Relaxed structures: Im-3m W(110) on Pnma CaSnO3(001)

6 cells of W(110) on 1 of CaSnO3(001), with [1-1-1] along [100]; the film is strained by +3.9% and +1.9% in the plane and −2.0% along its normal. The learned potential PET-MAD placed the film on the substrate, for up to three pairs of terminations. DFT then relaxed up to 6 Å on each side of the interface, with the rest of the substrate held and the rest of the film rigid, and the same atoms of each slab alone.

The interface (14 Ca, 42 O, 14 Sn and 36 W atoms), relaxed in r2SCAN+rVV10:
106
Lattice="5.6828 0 0 0 7.8854 0 0 0 44.8" pbc="T T F"
O 1.856 0.077 6.861
O 1.857 3.865 6.861
O 5.346 5.914 7.075
Ca 2.968 5.916 7.341
Ca 2.935 1.973 7.611
Sn 0.146 4.022 7.805
Sn 0.145 7.806 7.803
O 5.314 1.972 7.871
O 3.999 4.301 8.789
O 4.001 7.527 8.788
O 1.009 4.285 9.6
O 1.01 7.541 9.599
O 2.567 1.97 9.882
Sn 2.828 3.944 10.475
Ca 5.336 5.914 10.488
Sn 2.829 7.883 10.474
Ca 0.265 1.972 10.57
O 3.052 5.915 11.048
O 4.504 0.44 11.601
O 4.503 3.503 11.601
O 1.7 0.425 12.169
O 1.7 3.517 12.169
O 0.218 5.914 12.686
Ca 3.147 1.971 13.178
Sn 0 0 13.255
Sn 0 3.943 13.255
Ca 2.535 5.914 13.333
O 5.465 1.971 13.825
O 3.982 4.368 14.342
O 3.982 7.46 14.342
O 1.141 4.368 14.924
O 1.141 7.46 14.924
O 2.624 1.971 15.441
Ca 5.377 5.914 15.933
Sn 2.841 0 16.01
Sn 2.841 3.943 16.01
Ca 0.306 1.971 16.088
O 3.059 5.914 16.58
O 4.542 0.425 17.097
O 4.542 3.517 17.097
O 1.7 0.425 17.679
O 1.7 3.517 17.679
O 0.218 5.914 18.196
Ca 3.147 1.971 18.688
Sn 0 0 18.765
Sn 0 3.943 18.765
Ca 2.535 5.914 18.843
O 5.465 1.971 19.335
O 3.982 4.368 19.852
O 3.982 7.46 19.852
O 1.12 4.374 20.44
O 1.121 7.471 20.439
O 2.594 1.967 20.985
Sn 2.826 3.938 21.492
Ca 5.41 5.937 21.498
Sn 2.835 7.874 21.49
Ca 0.249 1.934 21.636
O 3.08 5.899 21.985
O 4.458 0.393 22.723
O 4.478 3.495 22.704
O 1.662 0.328 23.181
O 1.675 3.577 23.2
O 0.236 5.955 23.756
Ca 3.073 1.916 23.946
Ca 2.623 5.957 24.153
Sn 5.675 3.999 24.419
Sn 0.055 0.025 24.536
O 2.845 7.44 25.868
O 3.681 2.283 26.025
O 1.925 4.836 25.99
W 5.411 1.369 27.099
W 2.427 1.238 27.217
W 0.526 4.001 27.25
W 3.55 4.026 27.181
W 1.501 6.573 27.199
W 4.447 6.71 27.198
W 3.401 0.036 29.333
W 1.522 2.673 29.316
W 2.484 5.301 29.339
W 5.309 5.313 29.348
W 0.563 0.043 29.37
W 4.343 2.652 29.354
W 5.297 1.339 31.535
W 0.567 3.963 31.531
W 3.41 3.97 31.54
W 1.508 6.598 31.539
W 2.456 1.343 31.551
W 4.343 6.594 31.552
W 0.556 0.027 33.722
W 3.397 0.027 33.722
W 1.503 2.655 33.722
W 4.344 2.655 33.722
W 2.45 5.284 33.722
W 5.292 5.284 33.722
W 2.452 1.34 35.912
W 5.293 1.34 35.912
W 0.558 3.968 35.912
W 3.399 3.968 35.912
W 1.505 6.596 35.912
W 4.346 6.596 35.912
W 0.557 0.023 38.007
W 3.398 0.023 38.007
W 1.504 2.651 38.007
W 4.345 2.651 38.007
W 2.451 5.28 38.007
W 5.292 5.28 38.007

The slab of Pnma CaSnO3(001) alone (14 Ca, 42 O and 14 Sn atoms), relaxed in r2SCAN+rVV10:
70
Lattice="5.6828 0 0 0 7.8854 0 0 0 32" pbc="T T F"
O 1.856 0.077 6.852
O 1.857 3.865 6.853
O 5.346 5.914 7.066
Ca 2.968 5.916 7.332
Ca 2.935 1.973 7.602
Sn 0.146 4.022 7.796
Sn 0.145 7.806 7.794
O 5.314 1.972 7.863
O 3.999 4.301 8.78
O 4.001 7.527 8.78
O 1.009 4.285 9.591
O 1.01 7.541 9.59
O 2.567 1.97 9.873
Sn 2.828 3.944 10.466
Ca 5.336 5.914 10.479
Sn 2.829 7.883 10.465
Ca 0.265 1.972 10.561
O 3.052 5.915 11.04
O 4.504 0.44 11.592
O 4.503 3.503 11.593
O 1.7 0.425 12.16
O 1.7 3.517 12.16
O 0.218 5.914 12.677
Sn 0 0 13.246
Ca 3.147 1.971 13.169
Sn 0 3.943 13.246
Ca 2.535 5.914 13.324
O 5.465 1.971 13.816
O 3.982 4.368 14.333
O 3.982 7.46 14.333
O 1.141 4.368 14.915
O 1.141 7.46 14.915
O 2.624 1.971 15.432
Ca 5.377 5.914 15.924
Sn 2.841 0 16.002
Sn 2.841 3.943 16.002
Ca 0.306 1.971 16.079
O 3.059 5.914 16.571
O 4.542 0.425 17.088
O 4.542 3.517 17.088
O 1.7 0.425 17.67
O 1.7 3.517 17.67
O 0.218 5.914 18.187
Ca 3.147 1.971 18.679
Sn 0 0 18.756
Sn 0 3.943 18.756
Ca 2.535 5.914 18.834
O 5.465 1.971 19.326
O 3.982 4.368 19.843
O 3.982 7.46 19.843
O 1.176 4.382 20.415
O 1.176 7.447 20.414
O 2.626 1.972 20.964
Ca 5.42 5.915 21.445
Sn 2.855 0.001 21.535
Ca 0.353 1.972 21.525
Sn 2.855 3.943 21.535
O 3.116 5.915 22.128
O 4.669 0.35 22.41
O 4.668 3.593 22.41
O 1.68 0.36 23.22
O 1.679 3.584 23.22
O 0.358 5.915 24.104
Sn 5.538 0.081 24.198
Sn 5.538 3.864 24.198
Ca 2.749 5.916 24.402
Ca 2.722 1.973 24.665
O 0.323 1.972 24.917
O 3.835 4.023 25.143
O 3.835 7.808 25.142

The strained slab of Im-3m W(110) alone (36 W atoms), relaxed in r2SCAN+rVV10:
36
Lattice="5.6828 0 0 0 7.8854 0 0 0 24" pbc="T T F"
W 0.196 0.897 6.622
W 3.038 0.897 6.622
W 1.144 3.526 6.622
W 3.985 3.526 6.622
W 2.091 6.154 6.622
W 4.932 6.154 6.622
W 2.09 2.212 8.708
W 4.931 2.212 8.708
W 0.196 4.84 8.708
W 3.037 4.84 8.708
W 1.143 7.468 8.708
W 3.984 7.468 8.708
W 0.195 0.897 10.92
W 3.037 0.897 10.92
W 1.142 3.526 10.92
W 3.984 3.526 10.92
W 2.09 6.154 10.92
W 4.931 6.154 10.92
W 2.09 2.212 13.095
W 4.931 2.212 13.095
W 0.195 4.84 13.095
W 3.037 4.84 13.095
W 1.142 7.469 13.095
W 3.984 7.469 13.095
W 0.197 0.896 15.285
W 3.038 0.896 15.285
W 1.144 3.525 15.285
W 3.986 3.525 15.285
W 2.091 6.153 15.285
W 4.933 6.153 15.285
W 2.09 2.208 17.38
W 4.932 2.208 17.38
W 0.196 4.836 17.38
W 3.037 4.836 17.38
W 1.143 7.465 17.38
W 3.985 7.465 17.38
